Relaxed structures: Cu(001) on KMgF3(110) (cubic perovskite structure)

The metal film is strained to fit the substrate, and the learned potential PET-MAD placed it. DFT then relaxed the substrate's upper half and the film's two nearest planes, with the rest of the film rigid.

The interface (40 Cu, 27 F, 9 K and 9 Mg atoms), relaxed in r2SCAN+rVV10:
85
Lattice="-5.6033 0 0 0 -11.8864 0 0 0 26.2402" pbc="T T F"
F -1.379 -9.907 5.5
F -1.379 -5.945 5.5
F -1.379 -1.983 5.5
K -0.12 -7.927 6.448
K -0.12 -3.965 6.448
K -0.12 -0.003 6.448
F -2.992 -7.926 6.668
F -2.992 -3.963 6.668
F -2.992 -0.001 6.668
Mg -2.749 -9.907 6.76
Mg -2.749 -5.945 6.76
Mg -2.749 -1.982 6.76
F -4.391 -9.906 7.838
F -4.391 -5.944 7.838
F -4.391 -1.982 7.838
F -1.559 -9.906 8.272
F -1.559 -5.944 8.272
F -1.559 -1.981 8.272
Mg 0 -9.905 9.455
K -2.802 -7.924 9.455
F 0 -7.924 9.455
Mg 0 -5.943 9.455
K -2.802 -3.962 9.455
F 0 -3.962 9.455
Mg 0 -1.981 9.455
K -2.802 0 9.455
F 0 0 9.455
F -4.068 -9.903 10.685
F -4.065 -5.942 10.684
F -4.076 -1.987 10.691
F -1.243 -1.983 11.04
F -1.24 -9.897 11.059
F -1.234 -5.958 11.054
Mg -2.838 -9.916 12.206
F -2.714 -7.925 12.231
Mg -2.825 -5.937 12.199
F -2.661 -3.959 12.195
Mg -2.832 -1.988 12.197
F -2.683 -0.013 12.191
K -5.535 -3.955 12.309
K -5.538 -0.027 12.324
K -5.518 -7.922 12.363
F -4.289 -9.989 13.429
F -4.263 -5.858 13.426
F -4.261 -2 13.45
Cu -4.124 -10.893 15.408
Cu -4.125 -4.996 15.402
Cu -5.303 -2.551 15.412
Cu -2.955 -1.423 15.434
Cu -1.847 -9.728 15.496
Cu -5.288 -8.504 15.537
Cu -2.968 -7.403 15.479
Cu -0.821 -6.161 15.482
Cu -1.864 -3.798 15.454
Cu -0.811 -0.191 15.509
Cu -2.487 -11.5 17.149
Cu -4.682 -6.745 17.148
Cu -0.183 -4.377 17.125
Cu -3.59 -3.194 17.11
Cu -4.676 -0.808 17.121
Cu -0.187 -10.344 17.169
Cu -3.573 -9.134 17.158
Cu -1.336 -7.935 17.184
Cu -2.471 -5.542 17.151
Cu -1.329 -2.011 17.152
Cu -4.132 -10.915 18.89
Cu -1.891 -9.726 18.89
Cu -5.253 -8.537 18.89
Cu -3.012 -7.348 18.89
Cu -0.77 -6.16 18.89
Cu -4.132 -4.971 18.89
Cu -1.891 -3.783 18.89
Cu -5.253 -2.594 18.89
Cu -3.012 -1.405 18.89
Cu -0.77 -0.217 18.89
Cu -2.451 -11.509 20.67
Cu -0.21 -10.32 20.67
Cu -3.572 -9.132 20.67
Cu -1.331 -7.943 20.67
Cu -4.693 -6.754 20.67
Cu -2.451 -5.566 20.67
Cu -0.21 -4.377 20.67
Cu -3.572 -3.188 20.67
Cu -1.331 -2 20.67
Cu -4.693 -0.811 20.67

The substrate's slab alone (27 F, 9 K and 9 Mg atoms), relaxed in r2SCAN+rVV10:
45
Lattice="-5.6033 0 0 0 -11.8864 0 0 0 26.2402" pbc="T T F"
F -1.379 -9.907 5.5
F -1.379 -5.945 5.5
F -1.379 -1.983 5.5
K -0.12 -7.927 6.448
K -0.12 -3.965 6.448
K -0.12 -0.003 6.448
F -2.992 -7.926 6.668
F -2.992 -3.963 6.668
F -2.992 -0.001 6.668
Mg -2.749 -9.907 6.76
Mg -2.749 -5.945 6.76
Mg -2.749 -1.982 6.76
F -4.391 -9.906 7.838
F -4.391 -5.944 7.838
F -4.391 -1.982 7.838
F -1.559 -9.906 8.272
F -1.559 -5.944 8.272
F -1.559 -1.981 8.272
Mg 0 -9.905 9.455
K -2.802 -7.924 9.455
F 0 -7.924 9.455
Mg 0 -5.943 9.455
K -2.802 -3.962 9.455
F 0 -3.962 9.455
Mg 0 -1.981 9.455
K -2.802 0 9.455
F 0 0 9.455
F -4.044 -9.906 10.638
F -4.044 -5.944 10.638
F -4.044 -1.981 10.638
F -1.213 -9.906 11.072
F -1.213 -5.944 11.072
F -1.213 -1.982 11.072
Mg -2.856 -9.906 12.15
F -2.613 -7.925 12.241
Mg -2.856 -5.944 12.15
F -2.613 -3.963 12.241
Mg -2.856 -1.982 12.15
F -2.613 -0.001 12.241
K -5.484 -7.926 12.458
K -5.484 -3.964 12.458
K -5.484 -0.002 12.458
F -4.225 -9.907 13.409
F -4.225 -5.945 13.409
F -4.225 -1.983 13.409

The strained film alone (40 Cu atoms), relaxed in r2SCAN+rVV10:
40
Lattice="-5.6033 0 0 0 -11.8864 0 0 0 26.2402" pbc="T T F"
Cu -4.13 -10.934 15.645
Cu -1.889 -9.745 15.645
Cu -5.251 -8.556 15.645
Cu -3.01 -7.368 15.645
Cu -0.768 -6.179 15.645
Cu -4.13 -4.99 15.645
Cu -1.889 -3.802 15.645
Cu -5.251 -2.613 15.645
Cu -3.01 -1.425 15.645
Cu -0.768 -0.236 15.645
Cu -2.449 -11.528 17.319
Cu -0.208 -10.339 17.319
Cu -3.57 -9.151 17.319
Cu -1.329 -7.962 17.319
Cu -4.691 -6.773 17.319
Cu -2.449 -5.585 17.319
Cu -0.208 -4.396 17.319
Cu -3.57 -3.207 17.319
Cu -1.329 -2.019 17.319
Cu -4.691 -0.83 17.319
Cu -4.129 -10.933 19.06
Cu -1.888 -9.744 19.06
Cu -5.25 -8.556 19.06
Cu -3.009 -7.367 19.06
Cu -0.767 -6.178 19.06
Cu -4.129 -4.99 19.06
Cu -1.888 -3.801 19.06
Cu -5.25 -2.613 19.06
Cu -3.009 -1.424 19.06
Cu -0.767 -0.235 19.06
Cu -2.448 -11.527 20.84
Cu -0.207 -10.339 20.84
Cu -3.569 -9.15 20.84
Cu -1.328 -7.961 20.84
Cu -4.69 -6.773 20.84
Cu -2.448 -5.584 20.84
Cu -0.207 -4.395 20.84
Cu -3.569 -3.207 20.84
Cu -1.328 -2.018 20.84
Cu -4.69 -0.83 20.84
